Relaxed structures: Pna21 CdP2(100) on I-42m Cu2CdSnS4(103)

4 cells of CdP2(100) on 2 of Cu2CdSnS4(103), with [010] along [010]; the film is strained by +2.9% and −3.8% in the plane and +0.4% along its normal. The learned potential PET-MAD placed the film on the substrate, for up to three pairs of terminations. DFT then relaxed up to 6 Å on each side of the interface, with the rest of the substrate held and the rest of the film rigid, and the same atoms of each slab alone.

The interface (48 Cd, 32 Cu, 64 P, 64 S and 16 Sn atoms), relaxed in r2SCAN+rVV10:
224
Lattice="5.559 0 0 0 19.8994 0 0 0 56" pbc="T T F"
S 1.44 4.508 6.573
S 4.22 14.458 6.573
S 1.763 0.429 7.144
S 4.543 10.379 7.144
Cu 5.519 5.867 7.267
Cu 2.74 15.816 7.267
Cd 0.376 2.361 7.545
Cd 3.156 12.311 7.545
S 3.922 6.999 8.101
S 1.143 16.948 8.101
Cu 3.119 9.232 8.273
Cu 0.34 19.182 8.273
Sn 2.778 4.881 8.569
Sn 5.557 14.831 8.569
S 4.047 2.866 9.125
S 1.268 12.815 9.125
Cu 2.57 1.009 9.171
Cu 5.349 10.958 9.171
S 1.377 9.266 9.632
S 4.156 19.215 9.632
Cd 0.015 7.168 10.086
Cd 2.795 17.118 10.086
S 1.421 5.133 10.594
S 4.2 15.083 10.594
Cu 5.532 3.353 10.817
Cu 2.753 13.303 10.817
S 1.346 1.516 11.072
S 4.125 11.465 11.072
Sn 2.777 9.516 11.606
Sn 5.556 19.466 11.606
S 4.122 7.563 12.143
S 1.342 17.512 12.143
Cu 2.78 5.707 12.36
Cu 0 15.656 12.36
S 4.217 3.93 12.628
S 1.437 13.88 12.628
Cd 2.78 1.896 13.118
Cd 0 11.846 13.118
S 1.437 9.812 13.607
S 4.217 19.762 13.607
Cu 0 8.036 13.876
Cu 2.78 17.986 13.876
S 1.342 6.18 14.093
S 4.122 16.129 14.093
Sn 0 4.226 14.634
Sn 2.78 14.175 14.634
S 1.342 2.272 15.176
S 4.122 12.222 15.176
Cu 0 0.416 15.392
Cu 2.78 10.365 15.392
S 4.217 8.589 15.661
S 1.437 18.539 15.661
Cd 2.78 6.555 16.151
Cd 0 16.505 16.151
S 4.217 4.521 16.64
S 1.437 14.471 16.64
Cu 2.78 2.745 16.909
Cu 0 12.695 16.909
S 4.122 0.889 17.126
S 1.342 10.838 17.126
Sn 0 8.885 17.667
Sn 2.78 18.834 17.667
S 1.342 6.931 18.209
S 4.122 16.88 18.209
Cu 0 5.074 18.425
Cu 2.78 15.024 18.425
S 1.437 3.298 18.694
S 4.217 13.248 18.694
Cd 0 1.264 19.183
Cd 2.78 11.214 19.183
S 4.217 9.18 19.673
S 1.437 19.13 19.673
Cu 2.78 7.404 19.942
Cu 0 17.354 19.942
S 4.122 5.548 20.159
S 1.342 15.497 20.159
Sn 2.78 3.594 20.7
Sn 0 13.543 20.7
S 4.122 1.64 21.241
S 1.342 11.589 21.241
Cu 0 9.733 21.458
Cu 2.78 19.683 21.458
S 1.437 7.957 21.727
S 4.217 17.906 21.727
Cd 0 5.923 22.216
Cd 2.78 15.873 22.216
S 1.437 3.889 22.706
S 4.217 13.839 22.706
Cu 0 2.113 22.975
Cu 2.78 12.063 22.975
S 1.342 0.257 23.191
S 4.122 10.206 23.191
Sn 2.78 8.252 23.733
Sn 0 18.202 23.733
S 4.122 6.298 24.274
S 1.342 16.248 24.274
Cu 2.78 4.442 24.491
Cu 0 14.392 24.491
S 1.443 12.623 24.733
S 4.222 2.668 24.829
Cd 0.031 10.588 25.201
Cd 2.666 0.707 25.333
S 1.433 8.55 25.704
S 4.194 18.583 25.733
Cu 0.105 6.706 25.924
Cu 2.786 16.809 25.954
S 4.055 14.901 26.1
S 1.39 4.881 26.322
Sn 2.821 12.902 26.723
Sn 5.451 3.045 26.924
S 4.208 10.957 27.287
S 1.201 1.037 27.426
Cu 2.906 9.004 27.381
Cu 5.444 19.055 27.624
S 4.306 7.236 27.674
S 1.363 17.3 27.664
Cd 0.059 15.143 28.009
Cd 2.629 5.529 28.478
Cu 0.474 11.356 28.488
S 1.569 13.295 28.728
Cu 2.853 1.387 28.909
S 4.002 3.35 28.931
S 1.679 9.608 29.19
S 3.959 19.386 29.375
Sn 5.275 8.285 29.691
Sn 2.655 17.272 29.712
S 4.485 15.74 30.156
S 0.978 6.126 30.498
Cd 3.356 9.276 31.327
P 1.88 2.098 31.741
Cd 3.872 3.78 31.658
Cd 3.761 13.826 31.727
P 1.829 12.138 31.871
Cd 4.229 19.314 31.884
P 2.013 7.175 32.074
P 2.3 17.411 32.261
P 0.441 3.205 32.942
P 0.342 8.203 33.052
P 0.38 13.205 33.071
P 0.53 18.227 33.156
P 2.907 0.998 33.349
P 2.962 5.63 33.276
P 2.872 10.776 33.266
P 2.913 15.653 33.388
P 1.347 4.662 34.333
P 1.354 9.636 34.365
P 1.279 14.706 34.422
P 1.413 19.771 34.443
Cd 5.071 1.588 34.704
Cd 5.038 6.436 34.699
Cd 5.01 11.394 34.666
Cd 5.01 16.433 34.709
Cd 2.237 3.969 36.641
Cd 2.237 8.944 36.641
Cd 2.237 13.919 36.641
Cd 2.237 18.894 36.641
P 4.154 2.253 36.959
P 4.154 7.227 36.959
P 4.154 12.202 36.959
P 4.154 17.177 36.959
P 0.165 3.239 38.07
P 0.165 8.213 38.07
P 0.165 13.188 38.07
P 0.165 18.163 38.07
P 3.219 0.747 38.255
P 3.219 5.722 38.255
P 3.219 10.697 38.255
P 3.219 15.671 38.255
P 4.776 4.74 39.371
P 4.776 9.715 39.371
P 4.776 14.69 39.371
P 4.776 19.665 39.371
Cd 1.137 1.465 39.675
Cd 1.137 6.44 39.675
Cd 1.137 11.415 39.675
Cd 1.137 16.39 39.675
Cd 3.918 3.952 41.629
Cd 3.918 8.927 41.629
Cd 3.918 13.901 41.629
Cd 3.918 18.876 41.629
P 2.001 2.25 41.933
P 2.001 7.224 41.933
P 2.001 12.199 41.933
P 2.001 17.174 41.933
P 0.443 3.236 43.046
P 0.443 8.211 43.046
P 0.443 13.186 43.046
P 0.443 18.161 43.046
P 2.943 0.749 43.237
P 2.943 5.724 43.237
P 2.943 10.699 43.237
P 2.943 15.674 43.237
P 1.369 4.742 44.346
P 1.369 9.716 44.346
P 1.369 14.691 44.346
P 1.369 19.666 44.346
Cd 5.013 1.487 44.659
Cd 5.013 6.462 44.659
Cd 5.013 11.437 44.659
Cd 5.013 16.412 44.659
Cd 2.255 3.963 46.577
Cd 2.255 8.938 46.577
Cd 2.255 13.913 46.577
Cd 2.255 18.888 46.577
P 4.118 2.238 46.894
P 4.118 7.213 46.894
P 4.118 12.188 46.894
P 4.118 17.163 46.894
P 0.112 3.317 47.94
P 0.112 8.291 47.94
P 0.112 13.266 47.94
P 0.112 18.241 47.94
P 3.283 0.701 48.239
P 3.283 5.676 48.239
P 3.283 10.651 48.239
P 3.283 15.626 48.239
Cd 1.022 1.292 49.153
Cd 1.022 6.266 49.153
Cd 1.022 11.241 49.153
Cd 1.022 16.216 49.153
P 4.691 4.578 49.477
P 4.691 9.553 49.477
P 4.691 14.528 49.477
P 4.691 19.503 49.477

The strained slab of Pna21 CdP2(100) alone (32 Cd and 64 P atoms), relaxed in r2SCAN+rVV10:
96
Lattice="5.559 0 0 0 19.8994 0 0 0 30.72" pbc="T T F"
P 1.875 2.106 6.507
P 1.875 7.081 6.507
P 1.875 12.056 6.507
P 1.875 17.03 6.507
Cd 3.773 3.773 6.822
Cd 3.773 8.748 6.822
Cd 3.773 13.723 6.822
Cd 3.773 18.698 6.822
P 0.474 3.204 7.757
P 0.474 8.179 7.757
P 0.474 13.154 7.757
P 0.474 18.128 7.757
P 2.868 0.837 8.034
P 2.868 5.811 8.034
P 2.868 10.786 8.034
P 2.868 15.761 8.034
P 1.327 4.735 9.103
P 1.327 9.71 9.103
P 1.327 14.684 9.103
P 1.327 19.659 9.103
Cd 5.01 1.492 9.414
Cd 5.01 6.466 9.414
Cd 5.01 11.441 9.414
Cd 5.01 16.416 9.414
Cd 2.218 3.984 11.35
Cd 2.218 8.959 11.35
Cd 2.218 13.934 11.35
Cd 2.218 18.909 11.35
P 4.135 2.268 11.669
P 4.135 7.242 11.669
P 4.135 12.217 11.669
P 4.135 17.192 11.669
P 0.146 3.254 12.779
P 0.146 8.228 12.779
P 0.146 13.203 12.779
P 0.146 18.178 12.779
P 3.199 0.762 12.964
P 3.199 5.737 12.964
P 3.199 10.712 12.964
P 3.199 15.687 12.964
P 4.756 4.755 14.08
P 4.756 9.73 14.08
P 4.756 14.705 14.08
P 4.756 19.68 14.08
Cd 1.118 1.48 14.384
Cd 1.118 6.455 14.384
Cd 1.118 11.43 14.384
Cd 1.118 16.405 14.384
Cd 3.899 3.967 16.338
Cd 3.899 8.942 16.338
Cd 3.899 13.916 16.338
Cd 3.899 18.891 16.338
P 1.981 2.265 16.642
P 1.981 7.24 16.642
P 1.981 12.214 16.642
P 1.981 17.189 16.642
P 0.423 3.251 17.755
P 0.423 8.226 17.755
P 0.423 13.201 17.755
P 0.423 18.176 17.755
P 2.924 0.764 17.946
P 2.924 5.739 17.946
P 2.924 10.714 17.946
P 2.924 15.689 17.946
P 1.349 4.757 19.055
P 1.349 9.732 19.055
P 1.349 14.706 19.055
P 1.349 19.681 19.055
Cd 4.993 1.502 19.368
Cd 4.993 6.477 19.368
Cd 4.993 11.452 19.368
Cd 4.993 16.427 19.368
Cd 2.236 3.979 21.286
Cd 2.236 8.953 21.286
Cd 2.236 13.928 21.286
Cd 2.236 18.903 21.286
P 4.099 2.253 21.603
P 4.099 7.228 21.603
P 4.099 12.203 21.603
P 4.099 17.178 21.603
P 0.092 3.332 22.649
P 0.092 8.306 22.649
P 0.092 13.281 22.649
P 0.092 18.256 22.649
P 3.264 0.716 22.949
P 3.264 5.691 22.949
P 3.264 10.666 22.949
P 3.264 15.641 22.949
Cd 1.003 1.307 23.862
Cd 1.003 6.282 23.862
Cd 1.003 11.256 23.862
Cd 1.003 16.231 23.862
P 4.672 4.593 24.186
P 4.672 9.568 24.186
P 4.672 14.543 24.186
P 4.672 19.518 24.186

The interface (48 Cd, 32 Cu, 64 P, 64 S and 16 Sn atoms), relaxed in r2SCAN+rVV10:
224
Lattice="5.559 0 0 0 19.8994 0 0 0 57.6" pbc="T T F"
S 4.041 6.797 7.28
S 1.261 16.747 7.28
S 4.191 2.835 8.091
S 1.412 12.785 8.091
Sn 3.199 4.939 8.362
Sn 0.42 14.889 8.362
S 1.479 9.309 8.798
S 4.258 19.259 8.798
Cu 3.093 1.235 9.154
Cd 0.037 7.326 9.191
Cu 0.314 11.184 9.154
Cd 2.816 17.275 9.191
S 1.323 5.151 9.839
S 4.102 15.101 9.839
Cu 5.364 3.387 9.975
Cu 2.584 13.337 9.975
S 1.262 1.57 10.338
S 4.041 11.52 10.338
Sn 2.769 9.493 10.807
Sn 5.548 19.443 10.807
S 4.149 7.566 11.342
S 1.369 17.515 11.342
Cu 2.773 5.741 11.548
Cu 5.553 15.691 11.548
S 4.175 3.93 11.868
S 1.395 13.88 11.868
Cd 2.768 1.87 12.344
Cd 5.548 11.819 12.344
S 1.437 9.812 12.829
S 4.217 19.762 12.829
Cu 0 8.036 13.097
Cu 2.78 17.986 13.097
S 1.342 6.18 13.314
S 4.122 16.129 13.314
Sn 0 4.226 13.856
Sn 2.78 14.175 13.856
S 1.342 2.272 14.397
S 4.122 12.222 14.397
Cu 0 0.416 14.614
Cu 2.78 10.365 14.614
S 4.217 8.589 14.883
S 1.437 18.539 14.883
Cd 2.78 6.555 15.372
Cd 0 16.505 15.372
S 4.217 4.521 15.861
S 1.437 14.471 15.861
Cu 2.78 2.745 16.13
Cu 0 12.695 16.13
S 4.122 0.889 16.347
S 1.342 10.838 16.347
Sn 0 8.885 16.889
Sn 2.78 18.834 16.889
S 1.342 6.931 17.43
S 4.122 16.88 17.43
Cu 0 5.074 17.647
Cu 2.78 15.024 17.647
S 1.437 3.298 17.915
S 4.217 13.248 17.915
Cd 0 1.264 18.405
Cd 2.78 11.214 18.405
S 4.217 9.18 18.894
S 1.437 19.13 18.894
Cu 2.78 7.404 19.163
Cu 0 17.354 19.163
S 4.122 5.548 19.38
S 1.342 15.497 19.38
Sn 2.78 3.594 19.921
Sn 0 13.543 19.921
S 4.122 1.64 20.463
S 1.342 11.589 20.463
Cu 0 9.733 20.68
Cu 2.78 19.683 20.68
S 1.437 7.957 20.948
S 4.217 17.906 20.948
Cd 0 5.923 21.438
Cd 2.78 15.873 21.438
S 1.437 3.889 21.927
S 4.217 13.839 21.927
Cu 0 2.113 22.196
Cu 2.78 12.063 22.196
S 1.342 0.257 22.413
S 4.122 10.206 22.413
Sn 2.78 8.252 22.954
Sn 0 18.202 22.954
S 4.122 6.298 23.495
S 1.342 16.248 23.495
Cu 2.78 4.442 23.712
Cu 0 14.392 23.712
S 4.217 2.666 23.981
S 1.437 12.615 23.981
Cd 2.78 0.632 24.471
Cd 0 10.582 24.471
S 1.437 8.548 24.96
S 4.217 18.498 24.96
Cu 0 6.772 25.229
Cu 2.78 16.721 25.229
S 1.342 4.915 25.446
S 4.122 14.865 25.446
Sn 5.54 2.955 26.006
Sn 2.818 12.896 25.971
S 1.304 1.015 26.547
S 4.219 10.979 26.564
Cu 2.783 9.171 26.707
Cu 5.414 19.138 26.847
S 1.297 17.317 26.883
S 4.294 7.417 26.986
Cd 2.936 5.32 27.375
Cd 0.022 15.242 27.504
S 4.197 3.251 28.04
S 1.46 13.16 27.971
Cu 2.579 1.583 28.424
Cu 5.553 11.393 28.381
S 3.862 19.561 28.49
S 1.604 9.687 28.618
Sn 0.345 7.621 28.812
Sn 2.471 17.591 28.973
S 3.756 15.532 29.243
Cu 0.447 3.684 29.366
Cu 3.192 13.296 29.384
S 1.576 5.609 29.521
S 1.253 1.851 30.313
S 4.859 12.273 30.367
Cd 3.417 10.237 30.509
S 0.574 17.665 30.575
Cd 4.879 0.31 30.755
S 4.614 7.888 30.815
Cu 3.248 6.15 30.96
Cu 4.552 16.088 31.287
Cd 1.044 13.284 32.319
Cd 1.173 3.085 32.547
P 3.154 15.052 32.726
P 2.98 4.889 32.756
Cd 0.824 8.099 32.788
P 3.278 19.864 32.821
P 2.725 9.861 32.946
Cd 1.345 18.185 32.884
P 4.617 3.942 33.837
P 4.583 13.898 33.882
P 4.344 8.98 34.089
P 1.893 11.534 34.096
P 4.722 18.844 34.067
P 2.246 1.381 34.173
P 2.016 6.283 34.178
P 2.219 16.306 34.273
P 3.748 2.495 35.249
P 3.522 12.472 35.188
P 3.537 7.336 35.298
P 3.787 17.332 35.358
Cd 0.065 15.555 35.541
Cd 0.085 0.788 35.588
Cd 5.476 5.645 35.58
Cd 5.429 10.771 35.624
Cd 2.765 3.211 37.524
Cd 2.765 8.186 37.524
Cd 2.765 13.161 37.524
Cd 2.765 18.136 37.524
P 0.849 4.928 37.842
P 0.849 9.902 37.842
P 0.849 14.877 37.842
P 0.849 19.852 37.842
P 4.838 3.942 38.953
P 4.838 8.917 38.953
P 4.838 13.891 38.953
P 4.838 18.866 38.953
P 1.784 1.459 39.138
P 1.784 6.433 39.138
P 1.784 11.408 39.138
P 1.784 16.383 39.138
P 0.227 2.44 40.254
P 0.227 7.415 40.254
P 0.227 12.39 40.254
P 0.227 17.364 40.254
Cd 3.865 0.74 40.558
Cd 3.865 5.715 40.558
Cd 3.865 10.69 40.558
Cd 3.865 15.665 40.558
Cd 1.085 3.228 42.512
Cd 1.085 8.203 42.512
Cd 1.085 13.178 42.512
Cd 1.085 18.153 42.512
P 3.002 4.931 42.816
P 3.002 9.905 42.816
P 3.002 14.88 42.816
P 3.002 19.855 42.816
P 4.56 3.944 43.929
P 4.56 8.919 43.929
P 4.56 13.894 43.929
P 4.56 18.869 43.929
P 2.059 1.456 44.12
P 2.059 6.431 44.12
P 2.059 11.406 44.12
P 2.059 16.381 44.12
P 3.634 2.439 45.229
P 3.634 7.413 45.229
P 3.634 12.388 45.229
P 3.634 17.363 45.229
Cd 5.549 0.718 45.542
Cd 5.549 5.693 45.542
Cd 5.549 10.668 45.542
Cd 5.549 15.643 45.542
Cd 2.748 3.217 47.46
Cd 2.748 8.192 47.46
Cd 2.748 13.166 47.46
Cd 2.748 18.141 47.46
P 0.885 4.942 47.777
P 0.885 9.917 47.777
P 0.885 14.892 47.777
P 0.885 19.867 47.777
P 4.891 3.864 48.823
P 4.891 8.838 48.823
P 4.891 13.813 48.823
P 4.891 18.788 48.823
P 1.72 1.504 49.123
P 1.72 6.479 49.123
P 1.72 11.454 49.123
P 1.72 16.429 49.123
Cd 3.98 0.914 50.036
Cd 3.98 5.889 50.036
Cd 3.98 10.864 50.036
Cd 3.98 15.838 50.036
P 0.312 2.602 50.36
P 0.312 7.577 50.36
P 0.312 12.552 50.36
P 0.312 17.527 50.36
